Relaxed point defects in In2O3 (Ia-3)

Each is one defect in a periodic cell, named by the atoms that it adds and removes. Nearby atoms may have rearranged, and its site needn't be the most stable one. Unless it was free, the lattice is the bulk crystal's, which may come from another functional.

O in place of one In atom (In31O49, charge -3), loosely relaxed in r2SCAN+rVV10:
80
Lattice="0 0 -10.1293 0 10.1293 0 10.1293 0 0" pbc="T T T"
In 7.552 0.345 -10.093
In 2.566 4.714 -10.121
In 2.579 9.787 -10.089
In 0.033 7.593 -9.798
In 5.048 2.439 -9.723
O 3.309 1.377 -9.239
O 3.774 8.384 -9.093
O 8.585 8.918 -9.053
O 6.642 3.871 -9.018
O 1.552 6.238 -9.025
O 6.185 6.583 -8.973
O 9.068 1.564 -8.922
O 1.102 3.513 -8.94
O 6.319 1.146 -8.619
O 3.88 3.985 -8.566
O 8.936 6.165 -8.585
O 1.153 9.015 -8.553
In 9.778 0.001 -7.601
In 2.56 2.484 -7.627
In 7.548 2.467 -7.584
In 0.34 5.052 -7.609
In 5.416 5.067 -7.601
In 2.564 7.635 -7.604
In 7.598 7.58 -7.649
O 5.892 8.755 -7.235
O 3.867 6.132 -6.652
O 1.167 1.104 -6.649
O 8.918 3.946 -6.646
O 6.189 3.523 -6.251
O 1.062 6.624 -6.285
O 8.94 8.571 -6.259
O 3.796 1.752 -6.156
O 1.552 3.892 -6.192
O 6.642 6.293 -6.157
O 5.927 9.852 -6.215
O 8.611 1.218 -6.14
O 3.238 8.699 -5.941
In 5.017 7.713 -5.482
In 0.036 2.545 -5.419
In 2.594 0.344 -5.137
In 7.602 4.732 -5.08
In 2.557 5.419 -5.098
In 7.628 9.843 -5.008
In 5.055 2.514 -4.75
In 0.021 7.623 -4.744
O 8.596 6.259 -3.964
O 6.656 1.237 -3.912
O 1.128 1.587 -3.88
O 9.029 3.507 -3.867
O 3.484 3.883 -3.934
O 3.987 6.63 -3.891
O 6.202 8.51 -3.866
O 1.51 8.978 -3.922
O 3.887 1.097 -3.475
O 6.268 3.969 -3.51
O 1.214 6.182 -3.52
O 8.931 9.013 -3.48
In 2.557 7.628 -2.578
In 0.343 0.012 -2.533
In 2.568 2.506 -2.516
In 7.587 2.552 -2.508
In 4.713 5.065 -2.55
In 9.824 5.06 -2.543
In 7.597 7.573 -2.537
In 5.431 10.118 -2.549
O 8.913 1.104 -1.558
O 1.216 3.946 -1.569
O 6.267 6.157 -1.576
O 3.887 9.022 -1.63
O 1.535 1.165 -1.156
O 6.156 1.569 -1.23
O 3.996 3.502 -1.196
O 3.479 6.243 -1.165
O 9.034 6.613 -1.208
O 1.125 8.551 -1.202
O 8.595 3.864 -1.11
O 6.647 8.912 -1.117
In 0.032 2.504 -0.333
In 5.047 7.596 -0.338
In 7.595 5.382 -0.007

O in place of one In atom (In31O49, charge -5), loosely relaxed in r2SCAN+rVV10:
80
Lattice="0 0 -10.1293 0 10.1293 0 10.1293 0 0" pbc="T T T"
In 2.465 4.678 -10.112
In 7.572 5.366 -10.097
In 5.022 2.577 -9.766
In 10.108 7.577 -9.83
O 3.627 1.146 -9.142
O 4.184 4.41 -9.07
O 1.539 6.309 -9.088
O 0.983 3.628 -8.981
O 6.728 3.778 -9.011
O 6.226 6.633 -8.979
O 3.951 8.549 -9.017
O 8.557 8.891 -9.041
O 9.054 1.466 -8.948
O 1.182 9.051 -8.664
O 6.31 1.042 -8.593
O 8.95 6.157 -8.569
In 4.678 0.017 -7.667
In 2.5 7.629 -7.692
In 7.633 2.441 -7.635
In 7.578 7.523 -7.609
In 9.833 10.082 -7.571
In 0.365 5.021 -7.549
In 5.284 4.881 -7.429
O 8.897 3.88 -6.753
O 3.918 6.399 -6.795
O 6.255 8.949 -6.703
O 1.155 0.982 -6.5
O 1.125 6.728 -6.355
O 3.861 3.855 -6.265
O 8.98 8.506 -6.268
O 3.377 8.895 -6.253
O 8.553 1.114 -6.183
O 6.404 3.336 -6.218
O 6.612 6.189 -6.17
O 4.462 1.023 -5.915
O 1.039 4.201 -5.692
In 0.021 2.46 -5.452
In 5.009 7.635 -5.488
In 2.704 5.28 -5.247
In 2.587 0.363 -5.105
In 7.638 4.644 -5.124
In 7.508 9.781 -5.102
In 4.885 2.704 -4.848
In 0.038 7.569 -4.766
O 8.539 6.227 -4.001
O 1.567 8.95 -3.973
O 6.648 1.15 -3.896
O 8.956 3.431 -3.878
O 3.964 6.612 -3.941
O 6.132 8.538 -3.906
O 1.047 1.537 -3.819
O 3.335 3.92 -3.724
O 6.193 3.96 -3.522
O 1.155 6.229 -3.494
O 8.903 8.978 -3.523
O 3.779 1.129 -3.398
In 5.369 0.038 -2.565
In 7.529 2.523 -2.551
In 9.783 5.032 -2.624
In 2.525 7.576 -2.604
In 7.557 7.555 -2.579
In 0.304 10.106 -2.554
In 2.444 2.5 -2.496
In 4.649 5.01 -2.498
O 8.898 1.091 -1.571
O 1.118 3.951 -1.578
O 6.231 6.133 -1.596
O 3.866 8.98 -1.627
O 6.16 1.561 -1.18
O 3.889 3.382 -1.235
O 8.51 3.864 -1.152
O 3.436 6.253 -1.174
O 8.982 6.61 -1.232
O 1.094 8.556 -1.238
O 6.613 8.9 -1.154
O 1.471 1.182 -1.077
In 5.037 7.514 -0.354
In 10.085 2.557 -0.3
In 7.579 0.301 -0.024
In 2.559 9.828 -0.048

O in place of one In atom (In31O49, charge +2, atomic moments summing to 2.6 μB), loosely relaxed in r2SCAN+rVV10:
80
Lattice="0 0 -10.1293 0 10.1293 0 10.1293 0 0" pbc="T T T"
In 2.539 9.699 -10.117
In 5.038 2.58 -9.817
In 0.003 7.563 -9.827
O 3.433 1.28 -9.159
O 6.613 3.776 -9.005
O 1.544 6.246 -9.038
O 3.882 8.483 -8.972
O 8.55 8.894 -9.034
O 8.897 1.546 -8.943
O 1.092 3.472 -8.913
O 6.178 6.586 -8.941
O 3.849 3.954 -8.576
O 8.931 6.119 -8.605
O 1.153 9.009 -8.566
O 6.227 0.858 -8.357
In 9.756 0 -7.599
In 2.52 2.542 -7.566
In 0.348 5.064 -7.601
In 5.371 5.063 -7.599
In 7.649 7.516 -7.65
In 2.519 7.587 -7.633
O 5.421 10.125 -7.602
In 7.65 2.61 -7.547
O 6.223 9.266 -6.839
O 1.153 1.12 -6.635
O 8.932 4.008 -6.595
O 3.849 6.173 -6.624
O 6.18 3.541 -6.256
O 1.09 6.654 -6.287
O 8.898 8.582 -6.257
O 8.552 1.234 -6.163
O 3.88 1.652 -6.225
O 1.545 3.883 -6.162
O 6.613 6.351 -6.191
O 3.422 8.843 -6.033
In 0.005 2.566 -5.373
In 5.035 7.548 -5.381
In 2.539 0.432 -5.084
In 2.509 5.405 -5.057
In 7.583 4.754 -5.042
In 7.679 9.876 -4.968
In 10.122 7.599 -4.753
In 5.057 2.553 -4.724
O 3.487 3.878 -3.952
O 8.562 6.277 -3.978
O 6.209 8.607 -4.002
O 1.614 8.934 -4.03
O 6.629 1.221 -3.887
O 3.954 6.624 -3.855
O 1.107 1.571 -3.84
O 9.011 3.511 -3.849
O 3.874 1.126 -3.484
O 6.258 3.957 -3.489
O 1.185 6.188 -3.513
O 8.98 9.021 -3.482
In 7.597 7.573 -2.57
In 0.394 0 -2.534
In 5.387 0 -2.534
In 2.532 2.545 -2.524
In 7.596 2.554 -2.5
In 4.714 5.064 -2.534
In 9.8 5.064 -2.534
In 2.531 7.581 -2.543
O 8.979 1.107 -1.587
O 1.186 3.94 -1.556
O 6.258 6.171 -1.58
O 3.874 9.001 -1.584
O 3.955 3.504 -1.213
O 9.011 6.617 -1.22
O 1.106 8.556 -1.231
O 6.63 8.906 -1.183
O 6.21 1.52 -1.067
O 8.562 3.851 -1.092
O 3.489 6.251 -1.116
O 1.612 1.193 -1.042
In 10.122 2.527 -0.317
In 5.059 7.576 -0.344
In 7.678 0.252 -0.101
In 2.51 4.723 -0.013
In 7.582 5.373 -0.027

O in place of one In atom (In31O49, charge -2, atomic moments summing to 0.9 μB), loosely relaxed in r2SCAN+rVV10:
80
Lattice="0 0 -10.1293 0 10.1293 0 10.1293 0 0" pbc="T T T"
In 7.572 0.334 -10.112
In 2.556 4.705 -10.113
In 2.577 9.778 -10.082
In 0.033 7.582 -9.801
In 5.041 2.432 -9.717
O 3.34 1.343 -9.205
O 3.786 8.382 -9.081
O 6.631 3.866 -9.034
O 1.559 6.24 -9.016
O 6.191 6.597 -8.963
O 8.559 8.904 -9.04
O 9.066 1.554 -8.932
O 1.101 3.498 -8.934
O 6.344 1.137 -8.583
O 3.872 3.97 -8.56
O 8.945 6.138 -8.603
O 1.146 9.006 -8.545
In 9.776 0.005 -7.606
In 2.555 2.468 -7.619
In 7.593 2.519 -7.606
In 0.359 5.05 -7.611
In 5.404 5.052 -7.614
In 7.648 7.524 -7.641
In 2.563 7.644 -7.586
O 5.94 8.761 -7.096
O 1.167 1.088 -6.64
O 8.922 3.973 -6.641
O 3.852 6.107 -6.629
O 6.085 10.034 -6.577
O 6.192 3.519 -6.258
O 1.06 6.636 -6.276
O 1.547 3.884 -6.187
O 6.62 6.293 -6.176
O 8.91 8.588 -6.25
O 8.614 1.246 -6.145
O 3.784 1.751 -6.132
O 3.334 8.735 -5.959
In 0.043 2.552 -5.406
In 4.977 7.58 -5.419
In 2.585 0.336 -5.12
In 7.595 4.728 -5.077
In 2.52 5.397 -5.073
In 7.679 9.891 -4.992
In 5.036 2.546 -4.739
In 0.007 7.619 -4.739
O 8.567 6.269 -3.975
O 6.208 8.596 -4.004
O 6.643 1.241 -3.924
O 1.12 1.579 -3.871
O 9.021 3.511 -3.866
O 3.47 3.885 -3.918
O 1.514 8.958 -3.927
O 3.965 6.604 -3.846
O 3.883 1.105 -3.468
O 6.26 3.97 -3.503
O 1.193 6.179 -3.511
O 8.933 9.021 -3.476
In 7.58 7.586 -2.568
In 0.356 0.009 -2.524
In 5.414 0.004 -2.549
In 2.553 2.505 -2.511
In 7.584 2.554 -2.505
In 4.701 5.039 -2.516
In 9.806 5.06 -2.537
In 2.535 7.61 -2.548
O 8.914 1.102 -1.569
O 1.206 3.948 -1.565
O 6.258 6.176 -1.596
O 3.886 9.01 -1.633
O 6.165 1.558 -1.201
O 3.984 3.481 -1.183
O 9.018 6.627 -1.219
O 1.121 8.55 -1.192
O 6.638 8.92 -1.159
O 1.538 1.164 -1.141
O 8.581 3.864 -1.109
O 3.476 6.232 -1.143
In 0.028 2.508 -0.34
In 5.042 7.587 -0.348
In 7.583 5.387 -0.028

O in place of one In atom (In31O49, charge -4, atomic moments summing to 0.9 μB), loosely relaxed in r2SCAN+rVV10:
80
Lattice="0 0 -10.1293 0 10.1293 0 10.1293 0 0" pbc="T T T"
In 2.488 4.667 -10.078
In 7.592 5.369 -10.117
In 10.115 7.572 -9.824
In 5.004 2.526 -9.748
O 3.618 1.088 -9.166
O 1.55 6.299 -9.071
O 9.035 1.484 -8.962
O 0.946 3.638 -9.009
O 6.651 3.816 -9.04
O 6.177 6.582 -8.958
O 3.948 8.516 -9.004
O 8.544 8.889 -9.047
O 3.944 4.076 -8.717
O 1.171 9.037 -8.656
O 6.303 1.052 -8.595
O 8.935 6.162 -8.578
In 7.611 2.47 -7.653
In 2.498 7.628 -7.674
In 4.675 10.122 -7.675
In 0.357 5.018 -7.563
In 7.573 7.534 -7.617
In 9.81 10.093 -7.589
In 5.327 4.947 -7.478
O 8.871 3.9 -6.756
O 3.901 6.357 -6.759
O 6.247 8.957 -6.702
O 1.125 0.973 -6.509
O 6.344 3.397 -6.253
O 1.11 6.735 -6.341
O 8.971 8.519 -6.274
O 8.522 1.141 -6.199
O 3.77 3.832 -6.213
O 6.614 6.211 -6.162
O 3.396 8.883 -6.227
O 4.364 1.101 -6
O 1.059 4.179 -5.741
In 0.014 2.46 -5.463
In 5.015 7.633 -5.475
In 2.611 5.367 -5.195
In 2.574 0.378 -5.121
In 7.645 4.661 -5.125
In 7.525 9.78 -5.111
In 4.994 2.607 -4.811
In 0.033 7.601 -4.762
O 8.563 6.238 -4.002
O 1.577 8.953 -3.966
O 6.632 1.172 -3.929
O 8.968 3.435 -3.888
O 3.964 6.613 -3.921
O 6.146 8.545 -3.901
O 1.087 1.562 -3.836
O 3.441 3.892 -3.825
O 6.228 3.964 -3.528
O 1.187 6.216 -3.514
O 8.912 9.002 -3.527
O 3.82 1.135 -3.405
In 0.329 0 -2.568
In 5.383 0.022 -2.554
In 7.551 2.523 -2.55
In 9.8 5.027 -2.624
In 2.526 7.575 -2.578
In 7.584 7.566 -2.579
In 2.493 2.52 -2.51
In 4.689 5.039 -2.523
O 8.91 1.092 -1.586
O 1.168 3.954 -1.609
O 6.256 6.15 -1.596
O 3.874 8.969 -1.624
O 6.161 1.562 -1.193
O 3.931 3.475 -1.202
O 8.532 3.863 -1.157
O 9.006 6.606 -1.24
O 1.094 8.555 -1.238
O 1.505 1.191 -1.103
O 3.468 6.235 -1.137
O 6.624 8.903 -1.149
In 5.054 7.541 -0.36
In 10.104 2.546 -0.324
In 2.541 9.799 -0.051
In 7.586 0.313 -0.026

In in place of one O atom (In33O47, charge +3), relaxed in r2SCAN+rVV10:
80
Lattice="0 0 -10.1293 0 10.1293 0 10.1293 0 0" pbc="T T T"
In 5.081 2.562 -9.895
In 10.112 7.597 -9.792
O 0.977 3.587 -9.022
O 6.598 3.894 -8.991
O 1.557 6.254 -9.008
O 3.853 8.403 -9.033
O 8.533 8.929 -8.997
O 3.506 1.119 -8.933
O 9.035 1.55 -8.94
O 6.177 6.69 -8.938
O 8.923 6.164 -8.567
O 1.174 9.025 -8.56
O 6.159 1.219 -8.402
O 3.896 3.751 -8.383
In 2.117 2.426 -7.819
In 4.831 9.718 -7.831
In 7.744 2.618 -7.639
In 0.317 5.116 -7.564
In 5.405 5.191 -7.632
In 7.652 7.547 -7.557
In 2.458 7.594 -7.566
In 9.749 10.079 -7.571
In 4.676 2.189 -6.974
O 1.207 1.038 -6.581
O 8.935 3.996 -6.581
O 3.854 6.21 -6.639
O 6.308 8.955 -6.628
O 8.572 1.217 -6.18
O 6.16 3.482 -6.228
O 1.555 3.812 -6.225
O 6.624 6.228 -6.155
O 1.102 6.616 -6.235
O 9.028 8.551 -6.233
O 3.543 9.02 -6.232
In 5.073 7.585 -5.367
In 10.12 2.533 -5.347
In 2.525 5.37 -5.079
In 2.5 0.274 -5.024
In 7.622 4.756 -5.016
In 7.616 9.8 -5.049
In 10.12 7.58 -4.697
In 5.144 2.584 -4.377
O 1.562 8.895 -3.958
O 6.671 1.193 -3.876
O 1.109 1.532 -3.854
O 3.499 3.868 -3.909
O 8.562 6.28 -3.933
O 3.941 6.624 -3.88
O 6.185 8.573 -3.87
O 9.023 3.507 -3.84
O 3.859 1.086 -3.545
O 1.203 6.142 -3.509
O 8.93 9.027 -3.492
O 6.312 4.01 -3.4
In 2.486 2.527 -2.529
In 7.658 2.526 -2.492
In 4.703 5.119 -2.518
In 9.783 5.089 -2.52
In 2.51 7.573 -2.544
In 7.61 7.613 -2.522
In 0.338 10.098 -2.524
In 5.407 10.081 -2.521
O 8.942 1.08 -1.559
O 1.178 3.947 -1.591
O 6.264 6.18 -1.571
O 3.85 9.016 -1.589
O 6.195 1.532 -1.166
O 3.909 3.523 -1.17
O 9.012 6.635 -1.189
O 1.093 8.544 -1.207
O 1.576 1.203 -1.078
O 8.546 3.872 -1.086
O 3.476 6.255 -1.118
O 6.622 8.931 -1.086
In 10.09 2.526 -0.413
In 5.067 7.561 -0.414
In 7.633 0.316 -0.01
In 2.466 4.759 -0.045
In 7.593 5.425 -0.006
In 2.492 9.745 -0.033

In in place of one O atom (In33O47, charge +5), loosely relaxed in r2SCAN+rVV10:
80
Lattice="0 0 -10.1293 0 10.1293 0 10.1293 0 0" pbc="T T T"
In 10.123 7.598 -9.777
O 3.849 8.439 -9.059
O 0.906 3.651 -9.026
O 1.554 6.278 -8.992
O 6.181 6.733 -8.953
O 8.539 8.904 -8.986
O 9.066 1.516 -8.942
O 6.62 3.921 -8.884
O 3.858 3.86 -8.567
O 8.915 6.157 -8.554
O 6.178 1.181 -8.519
O 1.184 9.049 -8.54
O 3.425 1.073 -8.396
In 1.95 2.458 -7.798
In 4.924 9.633 -7.821
In 5.319 5.299 -7.689
In 7.801 2.565 -7.64
In 2.441 7.623 -7.553
In 9.742 10.05 -7.55
In 0.288 5.144 -7.533
In 7.673 7.521 -7.531
In 4.754 2.327 -7.428
O 8.881 3.987 -6.556
O 3.814 6.251 -6.628
O 6.356 8.919 -6.588
O 1.161 1.034 -6.512
O 8.56 1.204 -6.166
O 5.948 3.296 -6.184
O 1.53 3.803 -6.209
O 6.575 6.145 -6.171
O 1.094 6.621 -6.217
O 9.041 8.528 -6.213
O 3.603 9.05 -6.214
In 10.103 2.503 -5.298
In 5.072 7.575 -5.344
In 2.499 5.378 -5.061
In 2.437 0.199 -5.019
In 7.634 4.775 -4.989
In 7.646 9.774 -5.016
In 10.114 7.561 -4.664
In 5.158 2.582 -4.364
O 3.49 3.847 -3.963
O 6.679 1.172 -3.891
O 8.559 6.281 -3.913
O 3.918 6.63 -3.883
O 6.196 8.54 -3.865
O 1.547 8.853 -3.928
O 1.093 1.495 -3.8
O 9.048 3.525 -3.829
O 3.869 1.069 -3.691
O 1.204 6.123 -3.484
O 8.932 9.022 -3.461
O 6.338 4.021 -3.422
In 2.484 2.521 -2.558
In 4.711 5.15 -2.575
In 5.401 10.06 -2.568
In 7.71 2.498 -2.541
In 9.785 5.091 -2.491
In 2.5 7.562 -2.514
In 7.616 7.603 -2.504
In 0.349 10.068 -2.491
O 8.982 1.075 -1.553
O 1.178 3.928 -1.592
O 6.269 6.153 -1.556
O 3.839 9.052 -1.599
O 3.912 3.55 -1.261
O 6.245 1.51 -1.232
O 9.033 6.636 -1.177
O 1.101 8.557 -1.176
O 8.498 3.85 -1.062
O 3.488 6.257 -1.118
O 6.616 8.934 -1.106
O 1.676 1.246 -0.984
In 10.092 2.528 -0.415
In 5.065 7.576 -0.441
In 2.435 4.786 -0.064
In 7.668 0.272 -0.04
In 5.333 2.834 -0.021
In 7.624 5.459 0
In 2.495 9.74 -0.003

In in place of one O atom (In33O47, charge -1), loosely relaxed in r2SCAN+rVV10:
80
Lattice="0 0 -10.1293 0 10.1293 0 10.1293 0 0" pbc="T T T"
In 7.607 0.341 -10.085
In 5.024 2.601 -9.844
In 10.099 7.632 -9.812
O 3.627 1.029 -9.17
O 6.636 3.894 -9.058
O 1.502 6.287 -9.053
O 3.815 8.309 -9.068
O 6.206 6.703 -8.956
O 8.556 8.954 -8.987
O 9.038 1.576 -8.915
O 1.074 3.538 -8.946
O 3.883 4.159 -8.778
O 8.92 6.177 -8.578
O 1.178 9.061 -8.592
O 6.216 1.225 -8.393
In 4.836 9.7 -7.963
In 2.453 2.607 -7.684
In 7.727 2.67 -7.654
In 5.374 5.184 -7.677
In 9.802 0.019 -7.566
In 0.323 5.109 -7.597
In 2.435 7.599 -7.589
In 7.66 7.566 -7.561
In 4.805 2.005 -6.722
O 6.3 8.971 -6.67
O 1.228 1.109 -6.587
O 8.929 4.03 -6.587
O 3.837 6.23 -6.645
O 6.176 3.622 -6.356
O 1.079 6.651 -6.263
O 3.531 9.043 -6.295
O 8.556 1.261 -6.174
O 1.483 3.911 -6.163
O 6.619 6.279 -6.161
O 9.033 8.607 -6.246
In 10.126 2.556 -5.374
In 5.059 7.622 -5.41
In 2.541 5.382 -5.092
In 7.577 9.838 -5.075
In 2.527 0.308 -5.049
In 7.584 4.756 -5.042
In 10.108 7.598 -4.726
In 5.191 2.446 -4.268
O 3.513 3.844 -3.959
O 8.559 6.278 -3.954
O 1.561 8.915 -3.995
O 1.101 1.551 -3.867
O 3.952 6.633 -3.911
O 6.165 8.581 -3.877
O 9.027 3.516 -3.836
O 6.799 1.126 -3.693
O 1.202 6.155 -3.532
O 8.926 9.033 -3.514
O 3.804 1.015 -3.402
O 6.336 3.972 -3.405
In 4.708 5.089 -2.568
In 2.517 7.59 -2.588
In 2.488 2.537 -2.54
In 9.798 5.093 -2.533
In 7.603 7.62 -2.549
In 0.32 10.123 -2.547
In 7.702 2.547 -2.414
In 5.428 10.074 -2.449
O 1.189 3.956 -1.585
O 6.273 6.158 -1.608
O 3.867 8.963 -1.599
O 8.965 1.078 -1.492
O 3.952 3.485 -1.294
O 1.085 8.547 -1.251
O 3.47 6.253 -1.206
O 9.013 6.65 -1.214
O 1.559 1.198 -1.119
O 6.201 1.561 -1.106
O 8.623 3.886 -1.051
O 6.638 8.911 -1.058
In 5.06 7.51 -0.429
In 0.032 2.518 -0.335
In 2.483 4.799 -0.077
In 2.496 9.739 -0.081
In 7.603 5.434 -0.019

In in place of one O atom (In33O47, charge +4, atomic moments summing to 0.7 μB), loosely relaxed in r2SCAN+rVV10:
80
Lattice="0 0 -10.1293 0 10.1293 0 10.1293 0 0" pbc="T T T"
In 5.104 2.593 -9.939
In 10.11 7.597 -9.787
O 3.837 8.393 -9.053
O 0.94 3.621 -9.036
O 6.578 3.897 -8.965
O 1.557 6.268 -8.994
O 8.528 8.92 -8.985
O 9.043 1.544 -8.947
O 6.174 6.705 -8.934
O 3.53 1.128 -8.819
O 8.92 6.155 -8.565
O 1.175 9.043 -8.551
O 6.17 1.199 -8.413
O 3.863 3.751 -8.39
In 4.915 9.626 -7.882
In 2.046 2.45 -7.84
In 7.762 2.617 -7.648
In 0.311 5.132 -7.554
In 5.374 5.213 -7.645
In 2.451 7.615 -7.557
In 9.74 10.076 -7.566
In 7.67 7.522 -7.539
In 4.695 2.184 -7.11
O 1.214 1.047 -6.576
O 8.919 3.999 -6.568
O 3.846 6.235 -6.635
O 6.336 8.939 -6.608
O 3.583 9.072 -6.251
O 8.571 1.221 -6.184
O 6.093 3.427 -6.217
O 1.557 3.81 -6.225
O 6.609 6.19 -6.157
O 1.104 6.625 -6.225
O 9.038 8.547 -6.223
In 5.08 7.583 -5.353
In 10.116 2.532 -5.332
In 2.52 5.384 -5.071
In 2.464 0.241 -5.016
In 7.629 4.762 -4.994
In 7.638 9.794 -5.033
In 10.116 7.571 -4.679
In 5.166 2.6 -4.37
O 6.673 1.194 -3.887
O 3.508 3.863 -3.937
O 8.558 6.282 -3.923
O 3.936 6.63 -3.876
O 6.193 8.569 -3.866
O 1.56 8.877 -3.944
O 1.106 1.519 -3.843
O 9.026 3.508 -3.833
O 3.868 1.091 -3.613
O 1.201 6.135 -3.499
O 8.937 9.025 -3.478
O 6.322 4.018 -3.397
In 2.487 2.531 -2.546
In 7.662 2.525 -2.496
In 4.708 5.125 -2.525
In 9.776 5.093 -2.508
In 2.504 7.567 -2.528
In 7.615 7.614 -2.511
In 0.344 10.087 -2.508
In 5.409 10.08 -2.539
O 8.952 1.081 -1.565
O 1.174 3.938 -1.604
O 6.267 6.175 -1.569
O 3.847 9.037 -1.594
O 6.202 1.523 -1.173
O 3.896 3.531 -1.179
O 9.013 6.639 -1.181
O 1.095 8.545 -1.194
O 8.53 3.871 -1.079
O 3.48 6.254 -1.119
O 6.615 8.934 -1.086
O 1.611 1.215 -1.049
In 10.085 2.532 -0.427
In 5.068 7.558 -0.43
In 2.434 4.782 -0.063
In 7.657 0.298 -0.027
In 7.593 5.432 -0.003
In 2.491 9.736 -0.022
